Relaxed structures: Fm-3m Na2Se(111) on Pm-3m BaSnO3(110)

5 cells of Na2Se(111) on 4 of BaSnO3(110), with [1-21] along [001]; the film is strained by +0.0% and −2.1% in the plane and +0.8% along its normal. The learned potential PET-MAD placed the film on the substrate, for up to three pairs of terminations. DFT then relaxed up to 6 Å on each side of the interface, with the rest of the substrate held and the rest of the film rigid, and the same atoms of each slab alone.

The interface (28 Ba, 50 Na, 84 O, 25 Se and 28 Sn atoms), relaxed in r2SCAN+rVV10:
215
Lattice="-8.2465 0 0 -4.1233 -11.6624 0 0 0 53.76" pbc="T T F"
O -10.307 -7.192 7.102
O -6.184 -7.192 7.102
O -6.184 -1.361 7.102
O -2.061 -1.361 7.102
Ba -8.245 -5.979 8.111
Ba -4.122 -5.979 8.111
Ba -8.245 -0.147 8.111
Ba -4.122 -0.147 8.111
O -8.245 -9.041 8.255
O -4.122 -9.041 8.255
O -8.245 -3.21 8.255
O -4.122 -3.21 8.255
Sn -10.307 -8.688 8.352
Sn -6.183 -8.688 8.352
Sn -6.183 -2.857 8.352
Sn -2.06 -2.857 8.352
O -10.308 -10.358 9.55
O -6.185 -10.358 9.55
O -6.185 -4.527 9.55
O -2.061 -4.527 9.55
O -10.312 -7.433 9.923
O -6.188 -7.433 9.923
O -6.188 -1.601 9.923
O -2.065 -1.601 9.923
O -8.247 -11.645 11.182
O -4.124 -11.645 11.182
Ba -8.249 -8.774 11.232
Ba -4.126 -8.774 11.232
Sn -10.309 -5.837 11.186
O -8.247 -5.814 11.182
Sn -6.185 -5.837 11.186
O -4.124 -5.814 11.182
Ba -8.249 -2.942 11.232
Ba -4.126 -2.942 11.232
Sn -6.185 -0.006 11.186
Sn -2.062 -0.006 11.186
O -10.308 -10.205 12.655
O -6.185 -10.205 12.655
O -10.308 -7.289 12.655
O -6.185 -7.289 12.655
O -6.185 -4.373 12.655
O -2.062 -4.373 12.655
O -6.185 -1.458 12.655
O -2.062 -1.458 12.655
Sn -10.308 -8.747 14.113
O -8.246 -8.747 14.113
Sn -6.185 -8.747 14.113
O -4.123 -8.747 14.113
Ba -8.247 -5.831 14.113
Ba -4.123 -5.831 14.113
O -8.247 -2.916 14.113
Sn -6.185 -2.916 14.113
O -4.123 -2.916 14.113
Sn -2.062 -2.916 14.113
Ba -4.123 0 14.113
Ba 0 0 14.113
O -10.308 -10.205 15.57
O -6.185 -10.205 15.57
O -10.308 -7.289 15.57
O -6.185 -7.289 15.57
O -6.185 -4.373 15.57
O -2.062 -4.373 15.57
O -6.185 -1.458 15.57
O -2.062 -1.458 15.57
Ba -8.246 -8.747 17.028
Ba -4.123 -8.747 17.028
O -8.247 -5.831 17.028
Sn -6.185 -5.831 17.028
O -4.123 -5.831 17.028
Sn -2.062 -5.831 17.028
Ba -8.247 -2.916 17.028
Ba -4.123 -2.916 17.028
Sn -6.185 0 17.028
O -4.123 0 17.028
Sn -2.062 0 17.028
O 0 0 17.028
O -10.308 -10.205 18.486
O -6.185 -10.205 18.486
O -10.308 -7.289 18.486
O -6.185 -7.289 18.486
O -6.185 -4.373 18.486
O -2.062 -4.373 18.486
O -6.185 -1.458 18.486
O -2.062 -1.458 18.486
Sn -10.308 -8.747 19.944
O -8.246 -8.747 19.944
Sn -6.185 -8.747 19.944
O -4.123 -8.747 19.944
Ba -8.247 -5.831 19.944
Ba -4.123 -5.831 19.944
O -8.247 -2.916 19.944
Sn -6.185 -2.916 19.944
O -4.123 -2.916 19.944
Sn -2.062 -2.916 19.944
Ba -4.123 0 19.944
Ba 0 0 19.944
O -10.308 -10.205 21.402
O -6.185 -10.205 21.402
O -10.308 -7.289 21.402
O -6.185 -7.289 21.402
O -6.185 -4.373 21.402
O -2.062 -4.373 21.402
O -6.185 -1.458 21.402
O -2.062 -1.458 21.402
Ba -8.25 -8.753 22.807
Ba -4.12 -8.784 22.819
O -8.244 -5.835 22.847
Ba -8.234 -2.934 22.84
Ba -4.129 -2.945 22.808
O -8.245 -0.012 22.82
O -8.241 -11.615 22.877
Sn -10.303 -5.839 22.878
Sn -6.185 -5.824 22.881
O -4.121 -5.782 22.867
Sn -6.191 -0.004 22.879
Sn -2.049 -0.011 22.865
O -10.367 -7.444 24.114
O -6.128 -1.601 24.124
O -2.11 -1.597 24.138
O -6.13 -7.39 24.168
O -10.351 -10.378 24.509
O -6.125 -10.369 24.491
O -2.007 -4.561 24.534
O -6.225 -4.521 24.516
O -8.248 -8.993 25.641
Sn -10.296 -8.699 25.674
Sn -6.188 -8.713 25.656
Sn -2.067 -2.886 25.67
Sn -6.165 -2.827 25.702
O -4.108 -8.979 25.835
O -4.131 -3.235 25.755
O -8.224 -3.069 25.774
Ba -4.081 -0.103 25.86
Ba -4.122 -6.007 25.972
Ba -8.191 -5.9 26.117
Ba -8.259 -0.109 26.197
O -10.26 -7.194 26.912
O -2.101 -1.46 26.98
O -6.114 -1.318 26.953
O -6.195 -7.384 27.071
Na -5.726 -8.915 28.866
Na -1.666 -2.269 29
Na -5.738 -0.371 29.023
Na -9.91 -7.211 29.075
Na -5.64 -4.701 29.38
Se -8.435 -4.742 29.682
Se -4.346 -11.57 29.79
Se -8.459 -9.525 29.819
Se -4.264 -6.96 30.155
Se -4.282 -2.439 30.165
Na -11.179 -9.402 30.941
Na -7.097 -7.114 30.948
Na -7.117 -2.349 30.944
Na -2.902 -0.03 30.924
Na -2.817 -4.7 31.014
Na -8.447 -9.428 32.855
Na -8.413 -4.733 32.894
Na -0.199 -0.03 32.859
Na -4.308 -7.048 32.961
Na -4.311 -2.394 32.963
Se -11.171 -9.391 33.899
Se -7.048 -7.058 33.899
Se -2.925 -4.726 33.899
Se -7.048 -2.393 33.899
Se -2.925 -0.061 33.899
Na -5.664 -9.391 34.889
Na -9.787 -7.059 34.889
Na -5.664 -4.726 34.889
Na -1.541 -2.394 34.889
Na -5.664 -0.061 34.889
Na -11.18 -9.392 36.827
Na -7.057 -7.059 36.827
Na -2.933 -4.727 36.827
Na -7.057 -2.394 36.827
Na -2.933 -0.062 36.827
Se -5.674 -9.391 37.818
Se -9.797 -7.058 37.818
Se -5.674 -4.726 37.818
Se -1.55 -2.393 37.818
Se -5.674 -0.061 37.818
Na -8.413 -9.391 38.807
Na -4.29 -7.059 38.807
Na -8.413 -4.726 38.807
Na -4.29 -2.394 38.807
Na -0.167 -0.061 38.807
Na -5.682 -9.392 40.745
Na -9.805 -7.059 40.745
Na -5.682 -4.727 40.745
Na -1.559 -2.394 40.745
Na -5.682 -0.062 40.745
Se -8.423 -9.391 41.736
Se -4.299 -7.058 41.736
Se -8.423 -4.726 41.736
Se -4.299 -2.393 41.736
Se -0.176 -0.061 41.736
Na -11.166 -9.393 42.726
Na -7.042 -7.061 42.726
Na -2.919 -4.729 42.726
Na -7.042 -2.396 42.726
Na -2.919 -0.064 42.726
Na -8.422 -9.386 44.644
Na -4.298 -7.053 44.644
Na -8.422 -4.721 44.644
Na -4.298 -2.389 44.644
Na -0.175 -0.056 44.644
Se -11.166 -9.39 45.682
Se -7.043 -7.058 45.682
Se -2.919 -4.725 45.682
Se -7.043 -2.393 45.682
Se -2.919 -0.06 45.682
Na -5.663 -9.39 46.581
Na -9.787 -7.057 46.581
Na -5.663 -4.725 46.581
Na -1.54 -2.392 46.581
Na -5.663 -0.06 46.581

The strained slab of Fm-3m Na2Se(111) alone (50 Na and 25 Se atoms), relaxed in r2SCAN+rVV10:
75
Lattice="-8.2465 0 0 -4.1233 -11.6624 0 0 0 30.72" pbc="T T F"
Na -5.656 -9.42 6.604
Na -9.779 -7.086 6.603
Na -5.655 -4.754 6.604
Na -1.536 -2.423 6.607
Na -5.657 -0.091 6.607
Se -8.397 -9.418 7.499
Se -4.274 -7.087 7.5
Se -8.396 -4.755 7.501
Se -4.273 -2.422 7.5
Se -0.149 -0.089 7.496
Na -11.139 -9.42 8.532
Na -7.015 -7.087 8.532
Na -2.894 -4.756 8.532
Na -7.016 -2.424 8.53
Na -2.891 -0.089 8.531
Na -8.409 -9.416 10.439
Na -4.284 -7.084 10.441
Na -8.406 -4.753 10.443
Na -4.284 -2.418 10.442
Na -0.161 -0.086 10.442
Se -11.143 -9.416 11.436
Se -7.019 -7.084 11.436
Se -2.896 -4.752 11.436
Se -7.019 -2.419 11.436
Se -2.896 -0.086 11.436
Na -5.635 -9.417 12.426
Na -9.759 -7.084 12.426
Na -5.635 -4.752 12.426
Na -1.512 -2.419 12.426
Na -5.635 -0.087 12.426
Na -11.151 -9.418 14.363
Na -7.028 -7.085 14.363
Na -2.904 -4.753 14.363
Na -7.028 -2.42 14.363
Na -2.904 -0.088 14.363
Se -5.645 -9.416 15.354
Se -9.768 -7.084 15.354
Se -5.645 -4.752 15.354
Se -1.522 -2.419 15.354
Se -5.645 -0.086 15.354
Na -8.384 -9.417 16.344
Na -4.261 -7.084 16.344
Na -8.384 -4.752 16.344
Na -4.261 -2.419 16.344
Na -0.138 -0.087 16.344
Na -5.653 -9.418 18.281
Na -9.777 -7.085 18.281
Na -5.653 -4.753 18.281
Na -1.53 -2.42 18.281
Na -5.653 -0.088 18.281
Se -8.394 -9.416 19.272
Se -4.271 -7.084 19.272
Se -8.394 -4.752 19.272
Se -4.271 -2.419 19.272
Se -0.147 -0.086 19.272
Na -11.137 -9.419 20.262
Na -7.013 -7.087 20.262
Na -2.89 -4.754 20.262
Na -7.013 -2.422 20.262
Na -2.89 -0.089 20.262
Na -8.393 -9.412 22.181
Na -4.269 -7.079 22.181
Na -8.393 -4.747 22.181
Na -4.269 -2.414 22.181
Na -0.146 -0.082 22.181
Se -11.137 -9.416 23.218
Se -7.014 -7.083 23.218
Se -2.89 -4.751 23.218
Se -7.014 -2.418 23.218
Se -2.89 -0.086 23.218
Na -5.634 -9.415 24.117
Na -9.758 -7.083 24.117
Na -5.634 -4.75 24.117
Na -1.511 -2.418 24.117
Na -5.634 -0.085 24.117
